Relaxed structures: In0.3125Ga0.6875As/Al0.5625Ga0.4375As0.5625Sb0.4375 on In0.375Al0.625As(001)

Each layer is strained to the substrate's lattice, and an alloy is one quasirandom cell.

Bulk Al0.5625Ga0.4375As0.5625Sb0.4375, strained in its (001) plane (9 Al, 9 As, 7 Ga and 7 Sb atoms), relaxed in r2SCAN+rVV10:
32
Lattice="8.235 0 0 0 8.235 0 0 0 11.8154" pbc="T T T"
Ga 0.083 0.014 0.616
Al 0.116 4.106 0.622
Ga 4.019 0.116 0.707
Ga 4.003 4.01 0.738
As 2.021 0.041 2.147
Sb 6.198 0.042 2.16
As 2.018 4.082 2.157
Sb 6.202 4.076 2.159
Al 2.048 6.167 3.484
Ga 1.971 2.073 3.606
Al 6.167 6.177 3.703
Ga 6.289 2.058 3.799
As 0.068 2.085 5.185
Sb 4.077 2.076 5.193
Sb 0.06 6.159 5.198
Sb 4.042 6.151 5.206
Al 0.114 0.123 6.639
Ga 4 0.003 6.749
Al 0.026 4.003 6.731
Al 4.104 4.108 6.858
As 2.017 0.035 8.18
Sb 6.199 0.027 8.167
As 2.024 4.084 8.184
As 6.22 4.072 8.184
Al 1.954 6.178 9.506
Ga 2.054 2.06 9.608
Al 6.3 6.074 9.627
Al 6.175 2.143 9.727
As 0.045 2.07 11.044
As 4.066 2.08 11.049
As 0.06 6.163 11.056
Sb 4.081 6.164 11.059

A superlattice of the two layers (12 Al, 36 As, 27 Ga, 9 In and 12 Sb atoms), relaxed in r2SCAN:
96
Lattice="8.235 0 0 0 8.235 0 0 0 34.9952" pbc="T T T"
In 0.058 0.053 0.76
In 0.051 4.067 0.757
Ga 4.052 4.12 0.847
In 4.062 8.221 0.855
As 6.099 4.194 2.195
As 6.203 8.157 2.292
As 2.121 4.098 2.369
As 2.033 0.018 2.459
In 6.161 2.081 3.732
Ga 6.179 6.156 3.671
Ga 2.069 2.074 3.801
Ga 2.053 6.16 3.752
As 4.147 6.174 5.079
As 8.204 6.156 5.093
As 0.073 2.069 5.216
As 4.039 2.059 5.233
Ga 8.227 4.149 6.521
Ga 4.123 4.16 6.508
Ga 4.123 8.191 6.51
Ga 8.226 8.195 6.52
As 2.061 4.222 7.833
As 6.157 0 7.915
As 6.171 4.12 7.891
As 2.072 8.132 7.856
In 2.079 2.074 9.306
Ga 6.156 2.078 9.293
Ga 2.075 6.162 9.285
Ga 6.16 6.162 9.278
As 0.005 6.176 10.59
As 8.128 2.059 10.718
As 4.112 6.092 10.674
As 4.223 2.16 10.798
Ga 4.131 4.169 12.212
In 8.225 4.165 12.229
In 4.134 8.202 12.21
In 8.227 8.188 12.227
As 2.161 4.132 13.694
As 6.075 4.251 13.705
As 2.072 0 13.782
As 6.172 8.118 13.798
Ga 2.085 2.082 15.087
Ga 2.1 6.167 15.116
In 6.161 2.087 15.163
Ga 6.142 6.165 15.23
As 0.051 6.159 16.505
As 0.138 2.078 16.555
As 3.987 2.066 16.603
As 4.071 6.18 16.6
Al 0.119 4.128 17.898
Ga 0.117 8.227 17.882
Ga 3.999 0.026 17.968
Ga 4.007 4.104 17.965
As 2.029 0.008 19.423
Sb 6.204 0.027 19.38
As 2.034 4.117 19.401
Sb 6.195 4.096 19.394
Ga 1.999 2.081 20.817
Al 2.047 6.161 20.754
Al 6.174 6.183 20.94
Ga 6.281 2.055 21.001
As 0.073 2.088 22.369
Sb 4.087 2.074 22.411
Sb 4.053 6.147 22.437
Sb 0.054 6.157 22.435
Al 0.112 0.135 23.832
Al 0.023 3.992 23.928
Ga 4 0.004 23.958
Al 4.108 4.102 24.069
As 2.011 0.036 25.365
Sb 6.203 0.027 25.355
As 2.018 4.078 25.371
As 6.226 4.067 25.373
Al 1.951 6.177 26.678
Ga 2.047 2.055 26.784
Al 6.309 6.07 26.799
Al 6.181 2.14 26.9
As 0.041 2.061 28.213
As 4.068 2.082 28.191
As 0.062 6.165 28.225
Sb 4.083 6.16 28.207
Ga 0.067 0.012 29.605
Ga 4.021 0.121 29.646
Al 0.118 4.1 29.582
Ga 3.999 4.003 29.688
As 2.04 0.049 31.086
Sb 6.166 0.042 31.132
As 2.021 4.066 31.107
Sb 6.199 4.07 31.089
Al 2.076 6.171 32.384
Ga 1.982 2.061 32.568
Al 6.122 6.152 32.638
Ga 6.282 2.077 32.748
Sb 0.064 6.182 34.018
As 0.061 2.058 34.096
Sb 4.013 6.09 34.143
Sb 4.084 2.132 34.161
